Relaxed structures: Fm-3m Co2MnGa(100) on C2/m Al2O3(100)

2 cells of Co2MnGa(100) on 2 of Al2O3(100), with [010] along [001]; the film is strained by +2.6% and −0.9% in the plane and −0.9% along its normal. The learned potential PET-MAD placed the film on the substrate, for up to three pairs of terminations. DFT then relaxed up to 6 Å on each side of the interface, with the rest of the substrate held and the rest of the film rigid, and the same atoms of each slab alone.

The interface (32 Al, 20 Co, 10 Ga, 10 Mn and 48 O atoms), relaxed in r2SCAN+rVV10:
120
Lattice="0 5.6097 0 -5.8057 0 0 0 0 50.4" pbc="T T F"
O -4.354 1.139 7.408
O -1.451 1.139 7.408
O -4.355 4.311 7.433
O -1.452 4.311 7.433
Al -2.902 5.534 7.666
Al 0 5.534 7.666
Al -4.354 2.719 8.246
Al -1.451 2.719 8.246
O -5.805 2.703 9.261
O -2.902 2.703 9.261
O -5.805 5.559 9.485
O -2.902 5.559 9.485
Al -4.354 5.522 10.452
Al -1.451 5.522 10.452
Al -5.805 2.798 11.143
Al -2.902 2.798 11.143
O -4.354 3.965 11.236
O -1.451 3.965 11.236
O -4.353 1.454 11.341
O -1.451 1.454 11.341
O -2.903 2.636 13.089
O 0 2.636 13.089
O -2.903 0.106 13.217
O 0 0.106 13.217
Al -4.354 1.284 13.259
Al -1.451 1.284 13.259
Al -2.903 4.162 14.027
Al 0 4.162 14.027
O -4.354 4.113 15.009
O -1.451 4.113 15.009
O -4.354 1.406 15.118
O -1.451 1.406 15.118
Al -2.903 1.357 16.099
Al 0 1.357 16.099
Al -4.354 4.235 16.867
Al -1.451 4.235 16.867
O -2.903 5.413 16.909
O 0 5.413 16.909
O -2.903 2.883 17.037
O 0 2.883 17.037
O -4.354 4.061 18.791
O -1.451 4.061 18.791
O -4.354 1.531 18.919
O -1.451 1.531 18.919
Al -2.903 2.709 18.961
Al 0 2.709 18.961
Al -4.354 5.587 19.729
Al -1.451 5.587 19.729
O -2.903 5.538 20.71
O 0 5.538 20.71
O -2.903 2.831 20.819
O 0 2.831 20.819
Al -4.354 2.782 21.801
Al -1.451 2.782 21.801
Al -2.903 0.05 22.569
Al 0 0.05 22.569
O -4.354 1.228 22.611
O -1.451 1.228 22.611
O -4.354 4.308 22.739
O -1.451 4.308 22.739
O -5.804 5.486 24.501
O -2.903 5.485 24.501
O -5.804 2.956 24.617
O -2.903 2.956 24.617
Al -4.354 4.131 24.666
Al -1.451 4.13 24.666
Al -5.801 1.406 25.434
Al -2.906 1.406 25.434
O -4.354 1.375 26.42
O -1.451 1.374 26.407
O -4.354 4.233 26.536
O -1.451 4.234 26.533
Al -2.902 4.212 27.516
Al -0.001 4.212 27.516
Al -4.354 1.4 28.305
Al -1.451 1.4 28.267
O -2.9 2.646 28.344
O -0.003 2.646 28.344
O -2.9 0.157 28.366
O -0.003 0.157 28.366
Co -2.87 2.794 30.445
Co -0.032 2.794 30.445
Co -2.869 0.006 30.452
Co -0.033 0.006 30.451
Mn -4.354 1.401 32.01
Ga -1.451 1.401 32.015
Ga -4.354 4.205 31.964
Mn -1.451 4.205 32.036
Co -5.8 2.807 33.398
Co -2.908 2.807 33.398
Co -5.8 5.603 33.398
Co -2.908 5.603 33.397
Ga -4.354 1.4 34.811
Mn -1.451 1.4 34.797
Mn -4.354 4.205 34.798
Ga -1.451 4.205 34.813
Co -5.805 2.803 36.212
Co -2.902 2.803 36.212
Co -5.805 5.607 36.212
Co -2.902 5.607 36.212
Mn -4.354 1.4 37.614
Ga -1.451 1.4 37.614
Ga -4.354 4.205 37.614
Mn -1.451 4.205 37.614
Co -5.805 2.803 39.016
Co -2.902 2.803 39.016
Co -5.805 5.607 39.016
Co -2.902 5.607 39.016
Ga -4.354 1.4 40.418
Mn -1.451 1.4 40.418
Mn -4.354 4.205 40.418
Ga -1.451 4.205 40.418
Co -5.805 2.803 41.82
Co -2.902 2.803 41.82
Co -5.805 5.607 41.82
Co -2.902 5.607 41.82
Mn -4.354 1.4 43.221
Ga -1.451 1.4 43.221
Ga -4.354 4.205 43.221
Mn -1.451 4.205 43.221

The strained slab of Fm-3m Co2MnGa(100) alone (20 Co, 10 Ga and 10 Mn atoms), relaxed in r2SCAN+rVV10:
40
Lattice="0 5.6097 0 -5.8057 0 0 0 0 25.92" pbc="T T F"
Co -5.803 2.798 6.5
Co -2.901 2.798 6.5
Co -5.803 5.603 6.5
Co -2.9 5.603 6.5
Ga -1.449 1.396 8.027
Ga -4.352 4.2 8.027
Mn -4.352 1.396 8.055
Mn -1.449 4.201 8.055
Co -5.803 2.798 9.46
Co -2.9 2.798 9.46
Co -5.803 5.603 9.46
Co -2.9 5.603 9.46
Mn -1.449 1.396 10.842
Mn -4.352 4.2 10.842
Ga -4.352 1.396 10.861
Ga -1.449 4.2 10.861
Co -5.803 2.798 12.259
Co -2.9 2.798 12.259
Co -5.803 5.603 12.259
Co -2.9 5.603 12.259
Mn -4.352 1.396 13.661
Ga -1.449 1.396 13.661
Ga -4.352 4.2 13.661
Mn -1.449 4.2 13.661
Co -5.803 2.798 15.063
Co -2.9 2.798 15.063
Co -5.803 5.603 15.063
Co -2.9 5.603 15.063
Ga -4.352 1.396 16.465
Mn -1.449 1.396 16.465
Mn -4.352 4.2 16.465
Ga -1.449 4.2 16.465
Co -5.803 2.798 17.866
Co -2.9 2.798 17.866
Co -5.803 5.603 17.866
Co -2.9 5.603 17.866
Mn -4.352 1.396 19.268
Ga -1.449 1.396 19.268
Ga -4.352 4.2 19.268
Mn -1.449 4.2 19.268

The interface (32 Al, 20 Co, 10 Ga, 10 Mn and 48 O atoms), relaxed in r2SCAN+rVV10:
120
Lattice="0 5.6097 0 -5.8057 0 0 0 0 50.4" pbc="T T F"
O -4.354 1.139 7.308
O -1.451 1.139 7.308
O -4.355 4.311 7.333
O -1.452 4.311 7.333
Al -2.902 5.534 7.566
Al 0 5.534 7.566
Al -4.354 2.719 8.146
Al -1.451 2.719 8.146
O -5.805 2.703 9.161
O -2.902 2.703 9.161
O -5.805 5.559 9.385
O -2.902 5.559 9.385
Al -4.354 5.522 10.352
Al -1.451 5.522 10.352
Al -5.805 2.798 11.043
Al -2.902 2.798 11.043
O -4.354 3.965 11.136
O -1.451 3.965 11.136
O -4.353 1.454 11.241
O -1.451 1.454 11.241
O -2.903 2.636 12.989
O 0 2.636 12.989
O -2.903 0.106 13.117
O 0 0.106 13.117
Al -4.354 1.284 13.159
Al -1.451 1.284 13.159
Al -2.903 4.162 13.927
Al 0 4.162 13.927
O -4.354 4.113 14.909
O -1.451 4.113 14.909
O -4.354 1.406 15.018
O -1.451 1.406 15.018
Al -2.903 1.357 15.999
Al 0 1.357 15.999
Al -4.354 4.235 16.768
Al -1.451 4.235 16.768
O -2.903 5.413 16.809
O 0 5.413 16.809
O -2.903 2.883 16.938
O 0 2.883 16.938
O -4.354 4.061 18.691
O -1.451 4.061 18.691
O -4.354 1.531 18.819
O -1.451 1.531 18.819
Al -2.903 2.709 18.861
Al 0 2.709 18.861
Al -4.354 5.587 19.629
Al -1.451 5.587 19.629
O -2.903 5.538 20.611
O 0 5.538 20.611
O -2.903 2.831 20.72
O 0 2.831 20.72
Al -4.354 2.782 21.701
Al -1.451 2.782 21.701
Al -2.903 0.05 22.469
Al 0 0.05 22.469
O -4.354 1.228 22.511
O -1.451 1.228 22.511
O -4.354 4.308 22.639
O -1.451 4.308 22.639
O -2.903 5.485 24.399
O 0 5.482 24.398
O -2.903 2.958 24.514
O 0 2.956 24.514
Al -4.354 4.131 24.569
Al -1.451 4.131 24.569
Al -2.903 1.408 25.326
Al 0 1.404 25.324
O -4.355 1.375 26.303
O -1.451 1.375 26.303
O -4.355 4.234 26.44
O -1.45 4.234 26.44
Al -2.903 4.206 27.424
Al 0 4.219 27.426
Al -4.353 1.4 28.164
Al -1.452 1.4 28.164
O -2.903 2.63 28.229
O -2.903 0.143 28.315
O 0 0.173 28.261
O 0 2.659 28.292
Mn 0 2.829 30.54
Mn -2.903 5.584 30.541
Ga -2.903 2.834 30.713
Ga 0 5.579 30.709
Co -4.355 1.402 31.922
Co -1.45 1.402 31.922
Co -4.355 4.207 31.975
Co -1.45 4.207 31.975
Ga -2.903 0.008 33.374
Mn 0 0.006 33.409
Mn -2.903 2.798 33.409
Ga 0 2.796 33.375
Co -4.354 1.402 34.781
Co -1.452 1.402 34.781
Co -4.354 4.207 34.779
Co -1.452 4.207 34.779
Ga -2.903 2.804 36.187
Mn 0 2.804 36.187
Mn -2.903 5.609 36.187
Ga 0 5.609 36.187
Co -4.354 1.402 37.589
Co -1.452 1.402 37.589
Co -4.354 4.207 37.589
Co -1.452 4.207 37.589
Mn -2.903 2.804 38.991
Ga 0 2.804 38.991
Ga -2.903 5.609 38.991
Mn 0 5.609 38.991
Co -4.354 1.402 40.393
Co -1.452 1.402 40.393
Co -4.354 4.207 40.393
Co -1.452 4.207 40.393
Ga -2.903 2.804 41.795
Mn 0 2.804 41.795
Mn -2.903 5.609 41.795
Ga 0 5.609 41.795
Co -4.354 1.402 43.196
Co -1.452 1.402 43.196
Co -4.354 4.207 43.196
Co -1.452 4.207 43.196

The strained slab of Fm-3m Co2MnGa(100) alone (20 Co, 10 Ga and 10 Mn atoms), relaxed in r2SCAN+rVV10:
40
Lattice="0 5.6097 0 -5.8057 0 0 0 0 25.92" pbc="T T F"
Mn -0.001 2.798 6.606
Mn -2.903 5.603 6.606
Ga -2.903 2.798 6.728
Ga 0 5.603 6.728
Co -4.355 1.395 8.012
Co -1.452 1.395 8.012
Co -4.355 4.2 8.012
Co -1.452 4.2 8.012
Mn -2.903 2.798 9.466
Ga -0.001 2.798 9.45
Ga -2.903 5.603 9.45
Mn 0 5.603 9.466
Co -4.355 1.395 10.85
Co -1.452 1.395 10.85
Co -4.355 4.2 10.85
Co -1.452 4.2 10.85
Ga -2.903 2.797 12.259
Mn 0 2.797 12.259
Mn -2.903 5.602 12.259
Ga 0 5.602 12.259
Co -4.355 1.395 13.661
Co -1.452 1.395 13.661
Co -4.355 4.2 13.661
Co -1.452 4.2 13.661
Mn -2.903 2.797 15.063
Ga 0 2.797 15.063
Ga -2.903 5.602 15.063
Mn 0 5.602 15.063
Co -4.355 1.395 16.465
Co -1.452 1.395 16.465
Co -4.355 4.2 16.465
Co -1.452 4.2 16.465
Ga -2.903 2.797 17.866
Mn 0 2.797 17.866
Mn -2.903 5.602 17.866
Ga 0 5.602 17.866
Co -4.355 1.395 19.268
Co -1.452 1.395 19.268
Co -4.355 4.2 19.268
Co -1.452 4.2 19.268
